Relaxed structures: Fm-3m Al(110) on P4132 Ta3Al2C(110)

6 cells of Al(110) on 1 of Ta3Al2C(110), with [1-1-1] along [001]; the film is strained by +2.2% and +2.2% in the plane and −1.4% along its normal. The learned potential PET-MAD placed the film on the substrate, for up to three pairs of terminations. DFT then relaxed up to 6 Å on each side of the interface, with the rest of the substrate held and the rest of the film rigid, and the same atoms of each slab alone.

The interface (Al78C12Ta36), relaxed in r2SCAN+rVV10:
126
Lattice="7.0432 0 0 0 9.9605 0 0 0 40.32" pbc="T T F"
Al 6.452 4.919 6.96
Al 5.871 7.527 6.961
Ta 4.963 0.452 7.201
Ta 0.326 2.025 7.203
Al 3.097 2.484 7.871
Al 2.189 9.958 7.877
Ta 3.798 5.304 7.985
Ta 1.48 7.137 7.987
C 6.162 1.246 8.695
Al 1.278 4.3 8.666
Al 4.001 8.147 8.662
Ta 5.584 3.367 9.118
Ta 6.742 9.086 9.115
Ta 6.165 6.223 9.534
Ta 4.419 0.794 9.943
Ta 0.862 1.696 9.947
C 4.382 4.999 9.969
C 0.902 7.449 9.972
Ta 2.644 6.224 10.436
Ta 3.204 3.323 10.823
Ta 2.078 9.127 10.822
C 2.643 1.245 11.177
Al 0.504 4.274 11.19
Al 4.779 8.175 11.184
Al 5.773 2.491 11.902
Al 6.55 9.956 11.9
Ta 4.962 5.369 12.043
Ta 0.321 7.074 12.046
Ta 3.84 0.397 12.835
Ta 1.442 2.093 12.835
Al 2.255 4.98 12.985
Al 3.028 7.47 12.985
Al 4.016 3.189 13.683
C 6.163 6.225 13.683
Al 1.267 9.262 13.683
Ta 6.724 4.132 14.081
Ta 5.601 8.318 14.081
Ta 6.163 1.245 14.477
C 4.402 0 14.929
C 0.88 2.49 14.929
Ta 4.402 5.774 14.929
Ta 0.88 6.676 14.929
Ta 2.641 1.245 15.38
Ta 2.08 4.132 15.777
Ta 3.203 8.318 15.777
Al 4.784 3.193 16.175
C 2.637 6.226 16.17
Al 0.497 9.252 16.179
Al 6.55 4.984 16.871
Al 5.773 7.471 16.881
Ta 4.96 0.403 17.02
Ta 0.321 2.079 17.016
Ta 3.832 5.39 17.816
Ta 1.456 7.068 17.831
Al 3.025 2.483 17.968
Al 2.257 9.949 17.976
C 6.162 1.234 18.649
Al 1.271 4.278 18.64
Al 4.022 8.165 18.677
Ta 5.577 3.327 19.006
Ta 6.746 9.106 19.044
Ta 6.167 6.22 19.448
Ta 4.42 0.796 19.907
Ta 0.864 1.678 19.894
C 4.41 4.935 19.909
C 0.876 7.499 19.936
Ta 2.649 6.222 20.405
Ta 3.201 3.342 20.794
Ta 2.086 9.103 20.808
Al 0.489 4.31 21.061
Al 4.798 8.111 21.136
C 2.63 1.244 21.173
Al 5.741 2.536 21.72
Al 6.581 9.937 21.811
Al 4.991 5.29 21.881
Al 0.344 7.055 21.902
Al 3.888 0.426 22.604
Al 1.404 2.156 22.578
Al 2.026 4.964 23.033
Al 3.057 7.475 23
Al 3.911 3.171 23.689
Al 1.405 9.551 23.734
Al 5.637 6.933 23.861
Al 6.185 1.518 24.032
Al 6.119 4.196 25.017
Al 3.597 5.642 25.137
Al 1.185 7.192 25.05
Al 3.644 0.784 25.181
Al 1.403 2.466 25.196
Al 6.021 9.135 25.232
Al 3.622 8.18 26.425
Al 3.717 3.241 26.533
Al 1.32 4.895 26.546
Al 1.341 9.88 26.507
Al 6.035 1.634 26.622
Al 5.973 6.552 26.556
Al 3.662 0.765 27.929
Al 1.315 2.426 27.929
Al 6.01 4.086 27.929
Al 3.662 5.746 27.929
Al 1.315 7.406 27.929
Al 6.01 9.066 27.929
Al 6.009 1.598 29.343
Al 3.662 3.258 29.343
Al 1.314 4.918 29.343
Al 6.009 6.578 29.343
Al 3.662 8.238 29.343
Al 1.314 9.898 29.343
Al 3.662 0.768 30.682
Al 1.314 2.429 30.682
Al 6.01 4.089 30.682
Al 3.662 5.749 30.682
Al 1.314 7.409 30.682
Al 6.01 9.069 30.682
Al 6.002 1.603 32.153
Al 3.655 3.263 32.153
Al 1.307 4.923 32.153
Al 6.002 6.583 32.153
Al 3.655 8.243 32.153
Al 1.307 9.903 32.153
Al 3.656 0.773 33.413
Al 1.308 2.433 33.413
Al 6.003 4.093 33.413
Al 3.656 5.753 33.413
Al 1.308 7.413 33.413
Al 6.003 9.073 33.413

The strained slab of Fm-3m Al(110) alone (Al54), relaxed in r2SCAN+rVV10:
54
Lattice="7.0432 0 0 0 9.9605 0 0 0 24" pbc="T T F"
Al 3.644 0.743 6.499
Al 1.296 2.403 6.499
Al 5.991 4.063 6.499
Al 3.644 5.723 6.499
Al 1.297 7.383 6.5
Al 5.992 9.044 6.499
Al 5.991 1.574 7.806
Al 3.644 3.234 7.806
Al 1.296 4.894 7.806
Al 5.991 6.554 7.806
Al 3.644 8.214 7.806
Al 1.296 9.874 7.806
Al 3.644 0.744 9.221
Al 1.296 2.404 9.22
Al 5.992 4.064 9.221
Al 3.644 5.724 9.221
Al 1.296 7.384 9.221
Al 5.992 9.044 9.221
Al 5.991 1.575 10.591
Al 3.643 3.235 10.591
Al 1.296 4.895 10.591
Al 5.991 6.556 10.591
Al 3.643 8.216 10.591
Al 1.296 9.876 10.591
Al 3.643 0.746 11.995
Al 1.295 2.406 11.995
Al 5.991 4.066 11.995
Al 3.643 5.726 11.995
Al 1.295 7.386 11.995
Al 5.991 9.046 11.995
Al 5.99 1.578 13.409
Al 3.642 3.238 13.409
Al 1.294 4.898 13.409
Al 5.99 6.558 13.409
Al 3.642 8.219 13.409
Al 1.294 9.879 13.409
Al 3.642 0.749 14.748
Al 1.295 2.409 14.748
Al 5.99 4.069 14.748
Al 3.642 5.729 14.748
Al 1.295 7.389 14.748
Al 5.99 9.049 14.748
Al 5.983 1.583 16.219
Al 3.635 3.243 16.219
Al 1.288 4.903 16.219
Al 5.983 6.563 16.219
Al 3.635 8.223 16.219
Al 1.288 9.883 16.219
Al 3.636 0.753 17.478
Al 1.289 2.413 17.478
Al 5.984 4.074 17.478
Al 3.636 5.734 17.478
Al 1.289 7.394 17.478
Al 5.984 9.054 17.478

The interface (Al78C12Ta36), relaxed in r2SCAN+rVV10:
126
Lattice="7.0432 0 0 0 9.9605 0 0 0 40.32" pbc="T T F"
Al 1.283 4.194 6.947
Al 3.996 8.258 6.945
C 6.163 1.238 6.995
Ta 5.656 3.324 7.441
Ta 6.665 9.117 7.447
Ta 6.167 6.219 7.74
C 4.38 4.933 8.002
C 0.902 7.515 8.005
Ta 4.436 0.8 8.128
Ta 0.841 1.689 8.126
Ta 2.64 6.218 8.522
Ta 3.215 3.334 8.961
Ta 2.069 9.108 8.962
C 2.64 1.242 9.279
Al 0.504 4.283 9.37
Al 4.776 8.162 9.366
Al 5.776 2.494 10.084
Al 6.545 9.949 10.083
Ta 4.958 5.374 10.192
Ta 0.324 7.069 10.195
Ta 3.834 0.414 10.995
Ta 1.446 2.071 10.994
Al 2.267 4.989 11.127
Al 3.015 7.458 11.129
Al 4.008 3.194 11.842
C 6.161 6.224 11.823
Al 1.274 9.255 11.842
Ta 6.724 4.132 12.226
Ta 5.601 8.318 12.226
Ta 6.163 1.245 12.623
C 4.402 0 13.075
C 0.88 2.49 13.075
Ta 4.402 5.774 13.075
Ta 0.88 6.676 13.075
Ta 2.641 1.245 13.525
Ta 2.08 4.132 13.923
Ta 3.203 8.318 13.923
Al 4.788 3.189 14.32
C 2.641 6.225 14.32
Al 0.494 9.262 14.32
Al 6.549 4.98 15.018
Al 5.776 7.47 15.018
Ta 4.963 0.397 15.168
Ta 0.319 2.093 15.168
Ta 3.828 5.37 15.974
Ta 1.445 7.064 15.955
Al 2.254 0.004 16.113
Al 3.032 2.489 16.117
C 6.168 1.24 16.815
Al 1.265 4.27 16.809
Al 4 8.169 16.776
Ta 5.601 3.337 17.223
Ta 6.723 9.096 17.222
Ta 6.148 6.213 17.579
Ta 0.884 1.69 18.047
C 0.898 7.454 18.023
Ta 4.416 0.793 18.073
C 4.415 4.969 18.095
Ta 2.642 6.212 18.509
Ta 3.219 3.324 18.932
Ta 2.065 9.128 18.936
Al 4.76 8.149 19.212
C 2.687 1.23 19.318
Al 0.467 4.286 19.288
Al 5.784 2.507 20.019
Ta 0.311 7.116 20.042
Al 6.553 9.949 19.967
Ta 4.96 5.408 20.172
Ta 1.455 1.953 20.903
Ta 3.865 0.355 21
Al 2.995 7.463 21.042
Al 2.174 4.952 21.071
Al 5.449 8.099 21.749
Al 3.892 3.067 21.853
Al 1.268 9.208 21.869
Al 6.217 1.313 22.434
Al 6.757 5.732 22.354
Al 4.128 5.673 22.881
Al 1.04 3.535 23.048
Al 2.319 1.218 23.414
Al 1.895 6.563 23.71
Al 4.445 9.619 23.711
Al 5.605 3.68 23.87
Al 6.758 8.121 23.95
Al 6.624 0.701 25.13
Al 4.283 7.249 25.127
Al 1.975 8.974 25.132
Al 6.702 5.707 25.186
Al 4.138 2.116 25.276
Al 2.052 4.041 25.31
Al 6.635 3.158 26.506
Al 4.356 4.772 26.484
Al 1.881 1.458 26.558
Al 1.946 6.51 26.573
Al 6.638 8.146 26.615
Al 4.307 9.717 26.587
Al 6.604 0.662 27.958
Al 4.256 2.322 27.958
Al 1.909 3.982 27.958
Al 6.604 5.642 27.958
Al 4.256 7.302 27.958
Al 1.909 8.962 27.958
Al 1.908 1.494 29.372
Al 6.603 3.154 29.372
Al 4.255 4.814 29.372
Al 1.908 6.474 29.372
Al 6.603 8.134 29.372
Al 4.255 9.794 29.372
Al 6.604 0.665 30.711
Al 4.256 2.325 30.711
Al 1.908 3.985 30.711
Al 6.604 5.645 30.711
Al 4.256 7.305 30.711
Al 1.908 8.965 30.711
Al 1.901 1.499 32.182
Al 6.596 3.159 32.182
Al 4.249 4.819 32.182
Al 1.901 6.479 32.182
Al 6.596 8.139 32.182
Al 4.249 9.799 32.182
Al 6.598 0.669 33.441
Al 4.25 2.329 33.441
Al 1.902 3.989 33.441
Al 6.598 5.649 33.441
Al 4.25 7.309 33.441
Al 1.902 8.97 33.441

The interface (Al78C12Ta36), relaxed in r2SCAN+rVV10:
126
Lattice="7.0432 0 0 0 9.9605 0 0 0 40.32" pbc="T T F"
Al 3.096 2.566 7.014
Ta 3.729 5.295 7.038
Ta 1.552 7.143 7.042
Al 2.177 9.879 7.015
Al 1.165 4.343 7.538
Al 4.117 8.104 7.54
C 6.161 1.239 8.055
Ta 5.579 3.314 8.235
Ta 6.744 9.128 8.239
Ta 6.161 6.221 8.505
Ta 4.267 0.771 8.834
Ta 1.005 1.717 8.837
C 4.362 4.998 8.972
C 0.919 7.442 8.976
Ta 2.645 6.223 9.484
Ta 3.231 3.319 9.864
Ta 2.053 9.127 9.86
Al 4.75 8.178 10.148
C 2.641 1.244 10.218
Al 0.532 4.268 10.153
Al 5.785 2.503 10.931
Al 6.537 9.941 10.931
Ta 4.976 5.361 11.04
Ta 0.306 7.083 11.041
Ta 3.846 0.402 11.835
Ta 1.435 2.086 11.836
Al 2.255 4.98 11.99
Al 3.028 7.47 11.99
Al 4.016 3.189 12.688
C 6.163 6.225 12.688
Al 1.267 9.262 12.688
Ta 6.724 4.132 13.085
Ta 5.601 8.318 13.085
Ta 6.163 1.245 13.482
C 4.402 0 13.933
C 0.88 2.49 13.933
Ta 4.402 5.774 13.933
Ta 0.88 6.676 13.933
Ta 2.641 1.245 14.384
Ta 2.08 4.132 14.781
Ta 3.203 8.318 14.781
Al 4.788 3.189 15.178
C 2.641 6.225 15.178
Al 0.494 9.262 15.178
Al 6.549 4.98 15.873
Al 5.786 7.468 15.87
Ta 4.968 0.404 16.026
Ta 0.32 2.095 16.027
Ta 3.835 5.377 16.833
Ta 1.457 7.076 16.832
Al 2.252 0.007 16.958
Al 3.035 2.504 16.977
C 6.168 1.256 17.634
Al 4.018 8.178 17.636
Al 1.274 4.285 17.651
Ta 5.585 3.372 18.082
Ta 6.756 9.098 18.063
Ta 6.171 6.23 18.447
Ta 4.472 0.792 18.911
Ta 0.824 1.718 18.937
C 0.903 7.475 18.933
C 4.402 4.974 18.954
Ta 2.67 6.239 19.379
Ta 3.21 3.31 19.812
Ta 2.116 9.154 19.75
C 2.61 1.276 20.009
Al 0.555 4.338 20.101
Al 4.8 8.128 20.06
Al 6.521 0.02 20.728
Al 5.77 2.516 20.791
Ta 5.044 5.359 21.027
Ta 0.364 7.108 21.004
Al 3.671 0.807 21.666
Al 2.3 5.028 22.009
Al 3.094 7.463 21.959
Al 1.319 9.546 22.47
Al 5.636 8.288 22.641
Al 6.926 4.049 22.668
Al 4.18 3.295 22.843
Al 5.982 1.072 23.424
Al 1.632 2.281 23.488
Al 5.485 5.838 23.807
Al 0.991 7.234 23.776
Al 3.57 9.253 23.939
Al 1.16 4.834 25.042
Al 5.86 3.296 25.138
Al 3.336 6.652 25.145
Al 1.107 9.91 25.11
Al 3.611 1.72 25.165
Al 5.81 8.288 25.232
Al 1.168 2.451 26.441
Al 5.855 0.821 26.461
Al 3.498 4.168 26.47
Al 5.822 5.78 26.541
Al 1.092 7.432 26.534
Al 3.462 9.108 26.582
Al 3.459 1.631 27.897
Al 5.807 3.292 27.897
Al 1.112 4.952 27.897
Al 3.459 6.612 27.897
Al 5.807 8.272 27.897
Al 1.112 9.932 27.897
Al 5.806 0.799 29.312
Al 1.111 2.459 29.312
Al 3.458 4.12 29.312
Al 5.806 5.78 29.312
Al 1.111 7.44 29.312
Al 3.458 9.1 29.312
Al 3.459 1.629 30.65
Al 5.806 3.289 30.65
Al 1.111 4.949 30.65
Al 3.459 6.609 30.65
Al 5.806 8.269 30.65
Al 1.111 9.929 30.65
Al 5.799 0.794 32.122
Al 1.104 2.454 32.122
Al 3.452 4.115 32.122
Al 5.799 5.775 32.122
Al 1.104 7.435 32.122
Al 3.452 9.095 32.122
Al 3.453 1.624 33.381
Al 5.801 3.284 33.381
Al 1.105 4.944 33.381
Al 3.453 6.604 33.381
Al 5.801 8.264 33.381
Al 1.105 9.925 33.381
